Relaxed structures: P42/mnm IrO2(110) on Fm-3m LaMg3(111)

6 cells of IrO2(110) on 5 of LaMg3(111), with [1-12] along [1-21]; the film is strained by +2.4% and −1.5% in the plane and +0.0% along its normal. The learned potential PET-MAD placed the film on the substrate, for up to three pairs of terminations. DFT then relaxed up to 6 Å on each side of the interface, with the rest of the substrate held and the rest of the film rigid, and the same atoms of each slab alone.

The strained slab of P42/mnm IrO2(110) alone (48 Ir and 96 O atoms), relaxed in r2SCAN+rVV10:
144
Lattice="0 9.1483 0 -13.2045 -4.5742 0 0 0 25.6" pbc="T T F"
O -10.913 -2.406 6.873
O -13.114 -0.119 6.873
O -4.31 -0.119 6.874
O -6.511 2.168 6.875
O -8.713 4.455 6.874
O -2.11 6.742 6.874
O -8.472 -2.117 8.023
Ir -12.014 -1.263 8.035
O -6.754 -0.41 8.025
O -10.673 0.17 8.023
O -1.87 0.17 8.023
Ir -5.411 1.024 8.036
O -8.954 1.877 8.025
O -0.151 1.877 8.025
O -12.874 2.457 8.023
O -4.071 2.457 8.023
Ir -7.612 3.311 8.036
O -11.155 4.164 8.025
O -2.352 4.164 8.025
O -6.271 4.744 8.023
Ir -9.813 5.598 8.035
Ir -1.01 5.598 8.035
O -4.553 6.452 8.025
Ir -3.21 7.885 8.036
Ir -8.713 -0.119 8.116
Ir -10.913 2.168 8.116
Ir -2.11 2.168 8.116
Ir -13.114 4.455 8.116
Ir -4.311 4.455 8.116
Ir -6.512 6.742 8.116
O -10.918 -2.411 9.263
O -13.118 -0.125 9.263
O -4.315 -0.125 9.263
O -6.516 2.163 9.263
O -8.718 4.45 9.263
O -2.114 6.737 9.263
O -8.736 -0.143 10.024
O -10.936 2.144 10.024
O -2.134 2.144 10.024
O -13.137 4.431 10.024
O -4.334 4.431 10.024
O -6.535 6.718 10.024
O -8.963 -2.712 11.215
Ir -10.927 -2.419 11.209
O -12.891 -2.129 11.207
Ir -7.625 -1.277 11.222
O -11.164 -0.424 11.214
O -2.361 -0.424 11.215
Ir -13.128 -0.132 11.209
Ir -4.325 -0.132 11.209
O -6.289 0.158 11.207
Ir -9.826 1.01 11.222
Ir -1.023 1.01 11.222
O -4.562 1.863 11.215
Ir -6.525 2.155 11.209
O -8.489 2.445 11.207
Ir -12.027 3.297 11.222
Ir -3.224 3.297 11.222
O -6.763 4.15 11.215
Ir -8.726 4.442 11.209
O -10.69 4.732 11.207
O -1.887 4.733 11.207
Ir -5.424 5.584 11.222
O -0.161 6.437 11.214
Ir -2.124 6.73 11.209
O -4.088 7.02 11.207
O -8.727 -0.136 12.427
O -10.928 2.151 12.427
O -2.125 2.151 12.427
O -13.129 4.439 12.427
O -4.326 4.439 12.427
O -6.527 6.726 12.427
O -10.925 -2.418 13.175
O -13.126 -0.131 13.175
O -4.323 -0.131 13.175
O -6.524 2.156 13.175
O -8.725 4.443 13.175
O -2.122 6.73 13.175
O -8.488 -2.134 14.413
Ir -12.026 -1.275 14.391
O -6.763 -0.417 14.381
Ir -8.724 -0.129 14.393
O -10.688 0.153 14.413
O -1.885 0.153 14.413
Ir -5.424 1.011 14.391
O -8.963 1.87 14.381
O -0.161 1.87 14.381
Ir -10.925 2.158 14.393
Ir -2.122 2.158 14.393
O -12.889 2.44 14.413
O -4.086 2.44 14.413
Ir -7.625 3.299 14.391
O -11.164 4.157 14.381
O -2.361 4.157 14.381
Ir -13.126 4.445 14.393
Ir -4.323 4.445 14.393
O -6.287 4.727 14.413
Ir -9.826 5.586 14.391
Ir -1.023 5.586 14.391
O -4.562 6.444 14.381
Ir -6.523 6.732 14.393
Ir -3.223 7.873 14.391
O -10.949 -2.441 15.585
O -13.15 -0.154 15.585
O -4.346 -0.154 15.585
O -6.547 2.133 15.585
O -8.748 4.42 15.585
O -2.146 6.707 15.585
O -8.7 -0.105 16.336
O -10.901 2.182 16.336
O -2.098 2.182 16.336
O -13.101 4.469 16.336
O -4.298 4.469 16.336
O -6.499 6.756 16.336
Ir -10.895 -2.383 17.5
Ir -13.096 -0.096 17.5
Ir -4.293 -0.096 17.5
Ir -6.493 2.191 17.5
Ir -8.694 4.478 17.5
Ir -2.092 6.765 17.5
O -8.938 -2.68 17.616
O -12.851 -2.091 17.631
Ir -7.593 -1.242 17.586
O -11.139 -0.393 17.616
O -2.336 -0.393 17.616
O -6.249 0.196 17.631
Ir -9.794 1.045 17.586
Ir -0.991 1.045 17.586
O -4.536 1.894 17.616
O -8.45 2.483 17.631
Ir -11.994 3.332 17.586
Ir -3.191 3.332 17.586
O -6.737 4.181 17.616
O -10.65 4.77 17.631
O -1.847 4.77 17.631
Ir -5.392 5.619 17.586
O -0.135 6.468 17.616
O -4.048 7.057 17.631
O -8.699 -0.104 18.728
O -10.9 2.183 18.728
O -2.097 2.183 18.728
O -13.1 4.47 18.728
O -4.297 4.47 18.728
O -6.498 6.757 18.728

The interface (48 Ir, 15 La, 45 Mg and 96 O atoms), relaxed in r2SCAN+rVV10:
204
Lattice="0 9.1483 0 -13.2045 -4.5742 0 0 0 38.4" pbc="T T F"
Mg -7.921 -1.518 6.902
Mg -10.562 3.056 6.902
Mg -5.28 3.056 6.902
Mg 0.001 3.056 6.902
Mg -2.64 7.63 6.902
Mg -13.203 -4.567 7.467
Mg -10.562 0.007 7.467
Mg -5.28 0.007 7.467
Mg -7.921 4.581 7.467
Mg -2.639 4.581 7.467
La -10.562 -3.042 8.637
La -7.921 1.533 8.637
La -2.64 1.533 8.637
La -5.281 6.107 8.637
La 0.001 6.107 8.637
Mg -13.202 -1.518 9.859
Mg -7.92 -1.518 9.859
Mg -10.561 3.056 9.859
Mg -5.279 3.056 9.859
Mg -2.638 7.63 9.859
Mg -10.562 0.001 10.833
Mg -5.28 0 10.833
Mg 0.001 0 10.833
Mg -7.921 4.575 10.833
Mg -2.64 4.575 10.833
Mg -10.564 -3.049 11.921
Mg -7.923 1.525 11.921
Mg -2.641 1.525 11.921
Mg -5.282 6.099 11.921
Mg 0 6.099 11.921
La -7.923 -1.525 12.999
La -10.564 3.049 12.999
La -5.282 3.049 12.999
La 0 3.049 12.999
La -2.641 7.624 12.999
Mg -2.64 4.581 14.435
Mg -10.541 0.012 14.497
Mg -7.932 4.545 14.545
Mg -5.275 -0.069 14.627
Mg -13.181 4.553 14.632
Mg -13.188 1.563 15
Mg -10.601 -3.064 15.06
Mg -2.479 1.488 15.127
Mg -5.276 6.034 15.081
Mg -7.942 1.536 15.162
Mg -13.134 -1.316 15.94
Mg -8.04 -1.829 16.113
Mg -4.936 2.705 16.104
Mg -2.644 7.58 16.132
Mg -10.707 3.05 16.23
O -2.615 6.809 17.876
La -2.157 4.513 18.34
La -11.02 0.058 18.432
La -6.721 0.144 18.45
La -6.439 4.404 18.474
La -12.943 -3.112 18.59
Mg -3.498 1.43 18.668
Mg -4.351 6.988 18.827
Mg -8.855 -2.45 18.855
Mg -9.428 2.85 18.879
Mg -1.177 7.545 19.003
O -10.859 -2.368 19.465
O -4.329 -0.19 19.476
O -13.177 -0.107 19.513
O -6.561 2.218 19.53
O -8.691 4.566 19.502
O -4.075 2.448 20.576
Ir -4.309 4.459 20.599
Ir -8.753 -0.104 20.674
O -8.988 1.913 20.715
Ir -2.106 2.152 20.719
O -12.935 2.487 20.692
O -2.356 4.148 20.658
O -11.184 4.152 20.738
Ir -6.508 6.771 20.72
O -8.501 -2.118 20.806
O -6.778 -0.394 20.76
O -10.721 0.2 20.76
Ir -10.99 2.191 20.795
Ir -13.129 4.449 20.786
O -6.271 4.777 20.764
O -4.504 6.452 20.792
Ir -12.035 -1.257 20.887
O -1.868 0.167 20.912
Ir -5.414 1.048 20.858
O -0.153 1.866 20.881
Ir -7.626 3.332 20.913
Ir -9.864 5.574 20.921
Ir -1.107 5.681 20.863
Ir -3.104 7.829 20.975
O -10.942 -2.408 22.095
O -13.119 -0.155 22.084
O -4.354 -0.09 22.068
O -6.51 2.176 22.076
O -8.744 4.453 22.109
O -2.104 6.722 22.153
O -8.708 -0.11 22.825
O -10.907 2.152 22.843
O -2.128 2.17 22.846
O -4.328 4.426 22.815
O -6.522 6.727 22.812
O -13.101 4.465 22.864
O -8.959 -2.699 24.04
Ir -10.924 -2.412 24.047
Ir -7.617 -1.268 24.018
O -11.154 -0.417 24.039
O -2.356 -0.411 24.046
Ir -13.116 -0.134 24.034
Ir -4.324 -0.118 24.03
O -6.285 0.166 24.037
Ir -9.811 1.01 24.03
Ir -1.022 1.023 24.04
O -4.555 1.876 24.04
Ir -6.518 2.164 24.039
O -8.482 2.449 24.041
Ir -12.017 3.303 24.041
Ir -3.221 3.306 24.029
O -6.755 4.161 24.036
Ir -8.722 4.451 24.049
O -10.684 4.739 24.047
O -1.879 4.729 24.05
Ir -5.414 5.586 24.017
O -0.145 6.438 24.044
O -4.083 7.025 24.036
O -12.887 -2.125 24.053
Ir -2.113 6.73 24.074
O -8.72 -0.129 25.24
O -10.921 2.158 25.24
O -2.118 2.158 25.24
O -13.121 4.445 25.24
O -4.318 4.445 25.24
O -6.519 6.732 25.24
O -10.918 -2.412 25.988
O -13.118 -0.124 25.988
O -4.316 -0.124 25.988
O -6.516 2.163 25.988
O -8.717 4.45 25.988
O -2.115 6.737 25.988
O -8.48 -2.128 27.226
Ir -12.019 -1.269 27.204
O -6.755 -0.411 27.194
Ir -8.717 -0.123 27.206
O -10.681 0.16 27.226
O -1.878 0.16 27.226
Ir -5.417 1.018 27.204
O -8.956 1.876 27.194
O -0.153 1.877 27.194
Ir -10.917 2.164 27.206
Ir -2.114 2.164 27.206
O -12.882 2.447 27.226
O -4.079 2.447 27.226
Ir -7.617 3.305 27.204
O -11.157 4.163 27.194
O -2.354 4.163 27.194
Ir -13.118 4.451 27.206
Ir -4.315 4.451 27.206
O -6.279 4.734 27.226
Ir -9.818 5.592 27.204
Ir -1.015 5.592 27.204
O -4.554 6.451 27.194
Ir -6.516 6.738 27.206
Ir -3.216 7.879 27.204
O -10.941 -2.435 28.398
O -13.142 -0.148 28.398
O -4.339 -0.148 28.398
O -6.54 2.139 28.398
O -8.741 4.426 28.398
O -2.138 6.714 28.398
O -8.692 -0.099 29.149
O -10.893 2.189 29.149
O -2.09 2.189 29.149
O -13.094 4.476 29.149
O -4.291 4.476 29.149
O -6.492 6.763 29.149
Ir -10.887 -2.377 30.313
Ir -13.088 -0.09 30.313
Ir -4.285 -0.09 30.313
Ir -6.486 2.197 30.313
Ir -8.687 4.484 30.313
Ir -2.084 6.771 30.313
O -8.93 -2.674 30.429
O -12.844 -2.084 30.445
Ir -7.585 -1.236 30.399
O -11.131 -0.387 30.429
O -2.328 -0.387 30.429
O -6.241 0.203 30.445
Ir -9.786 1.051 30.399
Ir -0.983 1.051 30.399
O -4.529 1.9 30.429
O -8.442 2.49 30.445
Ir -11.987 3.338 30.399
Ir -3.184 3.338 30.399
O -6.729 4.188 30.429
O -10.643 4.777 30.445
O -1.84 4.777 30.445
Ir -5.385 5.625 30.399
O -0.127 6.474 30.429
O -4.041 7.064 30.445
O -8.691 -0.097 31.541
O -10.892 2.19 31.541
O -2.089 2.19 31.541
O -13.093 4.477 31.541
O -4.29 4.477 31.541
O -6.491 6.764 31.541

The interface (48 Ir, 15 La, 45 Mg and 96 O atoms), relaxed in r2SCAN+rVV10:
204
Lattice="0 9.1483 0 -13.2045 -4.5742 0 0 0 38.4" pbc="T T F"
La -10.563 0.008 6.993
La -5.281 0.008 6.993
La 0.001 0.008 6.993
La -7.922 4.582 6.993
La -2.64 4.582 6.993
Mg -10.56 -3.044 8.164
Mg -13.2 1.53 8.164
Mg -7.919 1.531 8.164
Mg -2.637 1.53 8.164
Mg -5.278 6.105 8.164
Mg -7.924 -1.522 9.1
Mg -10.565 3.052 9.1
Mg -5.283 3.052 9.1
Mg -0.001 3.052 9.1
Mg -2.642 7.627 9.1
Mg -10.563 0.002 10.19
Mg -5.281 0.002 10.19
Mg 0.001 0.002 10.19
Mg -7.922 4.577 10.19
Mg -2.64 4.576 10.19
La -10.565 -3.047 11.315
La -7.924 1.527 11.315
La -2.642 1.527 11.315
La -5.283 6.101 11.315
La -0.001 6.101 11.315
Mg -7.923 -1.525 12.352
Mg -10.564 3.049 12.352
Mg -5.282 3.049 12.352
Mg 0 3.049 12.352
Mg -2.641 7.624 12.352
Mg -10.564 0 13.43
Mg -5.282 0 13.43
Mg 0 0 13.43
Mg -7.923 4.574 13.43
Mg -2.641 4.574 13.43
Mg -10.274 -2.789 14.411
Mg -8.121 1.637 14.481
Mg -2.71 1.708 14.459
Mg -5.128 5.922 14.635
Mg -0.019 5.81 14.662
La -7.65 -1.362 15.626
La -2.609 7.873 15.675
La -10.675 3.401 15.831
La -13.077 -2.334 15.899
La -5.399 2.787 15.851
Mg -10.65 -0.106 16.487
Mg -2.577 4.511 16.539
Mg -8.054 1.29 17.566
O -9.872 3.899 17.732
Mg -0.212 5.872 17.715
O -12.301 -3.299 17.752
Mg -5.157 0.256 18.615
Mg -2.595 2.054 18.685
Mg -0.233 8.897 18.737
Mg -8.906 -1.049 18.826
Mg -8.237 3.779 18.767
Mg -10.618 5.355 18.791
Mg -2.822 6.814 18.784
Mg -10.842 1.639 18.903
Mg -4.642 4.015 18.947
Mg -6.566 6.268 18.877
Mg -12.505 -1.633 18.979
O -6.745 -0.647 19.431
O -8.864 1.896 19.411
O -4.592 6.228 19.502
O -2.455 3.964 19.552
O -4.289 -0.187 20.514
O -10.889 -2.47 20.553
Ir -0.101 6.355 20.64
O -2.076 6.64 20.644
Ir -8.87 -2.768 20.725
Ir -2.31 -0.482 20.684
O -13.038 -0.221 20.652
O -2.527 1.494 20.721
O -6.442 2.111 20.732
O -8.675 4.407 20.673
O -9.097 -0.744 20.809
Ir -11.06 -0.448 20.762
Ir -7.761 0.701 20.814
Ir -4.503 1.809 20.757
Ir -1.129 2.87 20.803
Ir -6.686 4.077 20.832
O -0.337 8.339 20.761
Ir -12.207 -3.936 20.94
Ir -5.575 -1.628 20.904
O -11.346 1.557 20.851
Ir -10.087 3.083 20.913
Ir -3.385 5.203 20.941
O -6.909 6.071 20.921
O -4.732 3.787 20.971
O -6.667 -0.428 22.047
O -8.834 1.829 22.033
O -0.099 1.846 22.097
O -11.11 4.107 22.132
O -2.265 4.123 22.105
O -4.434 6.428 22.107
O -8.946 -2.793 22.814
O -11.136 -0.512 22.819
O -2.331 -0.513 22.773
O -4.519 1.774 22.816
O -6.736 4.07 22.846
O -0.135 6.345 22.783
O -11.356 -3.061 24.041
Ir -10.016 -1.632 24.014
O -4.749 -0.772 24.026
Ir -6.712 -0.48 24.014
O -8.677 -0.199 23.998
Ir -12.218 0.658 24.005
Ir -3.409 0.652 24.004
O -6.945 1.511 24.024
Ir -8.903 1.795 24.001
Ir -0.118 1.813 24.032
O -10.872 2.082 24.005
O -2.08 2.093 24.013
Ir -5.609 2.939 24.02
O -9.151 3.794 24.029
O -0.351 3.806 24.047
Ir -11.119 4.085 24.049
Ir -2.312 4.095 24.027
O -13.089 4.382 24.005
O -4.276 4.381 24.024
Ir -7.821 5.233 24.018
O -2.548 6.086 24.037
Ir -4.51 6.383 24.034
O -6.478 6.669 24.009
Ir -1.211 7.51 23.991
O -8.913 -2.775 25.222
O -11.114 -0.488 25.222
O -2.311 -0.488 25.222
O -4.512 1.799 25.222
O -6.713 4.086 25.222
O -0.11 6.373 25.222
O -6.71 -0.484 25.97
O -8.91 1.803 25.97
O -0.107 1.804 25.97
O -11.111 4.091 25.97
O -2.308 4.091 25.97
O -4.509 6.378 25.97
Ir -12.212 -3.915 27.186
Ir -8.91 -2.769 27.187
O -10.874 -2.487 27.207
Ir -5.61 -1.628 27.186
O -9.149 -0.77 27.175
Ir -11.111 -0.482 27.187
Ir -2.308 -0.482 27.187
O -13.075 -0.2 27.207
O -4.272 -0.2 27.207
Ir -7.811 0.659 27.186
O -11.35 1.517 27.175
O -2.547 1.517 27.175
Ir -4.508 1.805 27.187
O -6.473 2.087 27.207
Ir -10.011 2.946 27.186
Ir -1.208 2.946 27.186
O -4.748 3.804 27.175
Ir -6.709 4.092 27.187
O -8.673 4.375 27.207
Ir -3.409 5.233 27.186
O -6.949 6.091 27.175
Ir -0.107 6.379 27.187
O -2.071 6.662 27.207
O -0.346 8.379 27.175
O -6.733 -0.507 28.38
O -8.934 1.78 28.38
O -0.131 1.78 28.38
O -11.135 4.067 28.38
O -2.332 4.067 28.38
O -4.532 6.354 28.38
O -8.886 -2.745 29.13
O -11.086 -0.458 29.13
O -2.284 -0.458 29.13
O -4.484 1.829 29.13
O -6.685 4.117 29.13
O -0.083 6.404 29.13
Ir -6.679 -0.449 30.294
Ir -8.88 1.838 30.294
Ir -0.077 1.838 30.294
Ir -11.081 4.125 30.294
Ir -2.278 4.125 30.294
Ir -4.478 6.412 30.294
O -11.324 -3.033 30.411
Ir -9.979 -1.595 30.381
O -4.722 -0.746 30.411
O -8.635 -0.157 30.426
Ir -12.18 0.692 30.381
Ir -3.377 0.692 30.381
O -6.923 1.541 30.411
O -10.836 2.131 30.426
O -2.033 2.131 30.426
Ir -5.578 2.979 30.381
O -9.124 3.828 30.411
O -0.321 3.828 30.411
O -13.037 4.418 30.426
O -4.234 4.418 30.426
Ir -7.779 5.266 30.381
O -2.521 6.115 30.411
O -6.435 6.705 30.426
Ir -1.176 7.553 30.381
O -8.885 -2.744 31.523
O -11.085 -0.457 31.523
O -2.282 -0.457 31.523
O -4.483 1.831 31.523
O -6.684 4.118 31.523
O -0.082 6.405 31.523
